Relaxed surfaces of PtAl2 (Fm-3m)

Miller indices refer to the conventional cell with roughly a = 5.9 Å. A slab's termination, or an adsorbate's site, needn't be the most stable one. Unless it was free, the lattice is the bulk crystal's, which may come from another functional.

A (111) slab (6 Al and 3 Pt atoms), relaxed in RPBE:
9
Lattice="4.2288 0 0 -2.1144 3.6623 0 0 0 22.852" pbc="T T F"
Al 2.114 1.221 7.372
Pt 0 0 8.009
Al 0 2.442 8.838
Al 0 0 10.56
Pt 0 2.442 11.426
Al 2.114 1.221 12.292
Al 0 2.442 14.014
Pt 2.114 1.221 14.844
Al 0 0 15.48

A (111) slab with H added as an adsorbate (18 Al, 1 H and 9 Pt atoms), relaxed in RPBE with the first 18 atoms held:
28
Lattice="0 7.3245 0 -6.3432 3.6623 0 0 0 22.852" pbc="T T F"
Al -2.114 1.221 6.122
Al -4.229 4.883 6.122
Al 0 4.883 6.122
Pt 0 0 6.759
Pt -2.114 3.662 6.759
Pt -4.229 7.325 6.759
Al -4.229 2.442 7.588
Al 0 2.442 7.588
Al -2.114 6.104 7.588
Al 0 0 9.31
Al -2.114 3.662 9.31
Al -4.229 7.325 9.31
Pt -4.229 2.442 10.176
Pt 0 2.442 10.176
Pt -2.114 6.104 10.176
Al -2.114 1.221 11.042
Al -4.229 4.883 11.042
Al 0 4.883 11.042
Al -4.24 2.459 12.747
Al -2.135 6.105 12.747
Al -6.31 6.085 12.76
Pt -2.122 1.237 13.571
Pt -0.018 4.882 13.571
Pt -4.23 4.884 13.707
Al -0.039 7.309 14.188
Al -4.235 7.366 14.188
Al -2.094 3.651 14.256
H -3.579 4.508 15.256

A (111) slab with H added as an adsorbate (18 Al, 1 H and 9 Pt atoms), relaxed in RPBE with the first 18 atoms held:
28
Lattice="0 7.3245 0 -6.3432 3.6623 0 0 0 22.852" pbc="T T F"
Al -2.114 1.221 6.122
Al -4.229 4.883 6.122
Al 0 4.883 6.122
Pt 0 0 6.759
Pt -2.114 3.662 6.759
Pt -4.229 7.325 6.759
Al -4.229 2.442 7.588
Al 0 2.442 7.588
Al -2.114 6.104 7.588
Al 0 0 9.31
Al -2.114 3.662 9.31
Al -4.229 7.325 9.31
Pt -4.229 2.442 10.176
Pt 0 2.442 10.176
Pt -2.114 6.104 10.176
Al -2.114 1.221 11.042
Al -4.229 4.883 11.042
Al 0 4.883 11.042
Al 0 2.391 12.787
Al -4.273 2.467 12.787
Al -2.071 6.129 12.787
Pt -2.122 1.225 13.558
Pt -4.221 4.887 13.558
Pt 0 4.874 13.558
Al -2.114 3.662 14.139
Al -4.229 7.325 14.139
Al 0 0 14.517
H 0 0 16.128

A (111) slab with CO added as an adsorbate (18 Al, 1 C, 1 O and 9 Pt atoms), relaxed in RPBE with the first 18 atoms held:
29
Lattice="0 7.3245 0 -6.3432 3.6623 0 0 0 22.852" pbc="T T F"
Al -2.114 1.221 6.122
Al -4.229 4.883 6.122
Al 0 4.883 6.122
Pt 0 0 6.759
Pt -2.114 3.662 6.759
Pt -4.229 7.325 6.759
Al -4.229 2.442 7.588
Al 0 2.442 7.588
Al -2.114 6.104 7.588
Al 0 0 9.31
Al -2.114 3.662 9.31
Al -4.229 7.325 9.31
Pt -4.229 2.442 10.176
Pt 0 2.442 10.176
Pt -2.114 6.104 10.176
Al -2.114 1.221 11.042
Al -4.229 4.883 11.042
Al 0 4.883 11.042
Al -4.18 2.413 12.735
Al -0.049 2.413 12.735
Al -2.114 6.16 12.735
Pt -4.229 4.883 13.536
Pt 0 4.883 13.536
Pt -2.114 1.221 13.888
Al -6.256 3.612 14.126
Al -2.114 3.764 14.126
Al -4.316 7.274 14.126
C -2.115 1.221 15.826
O -2.116 1.222 16.99
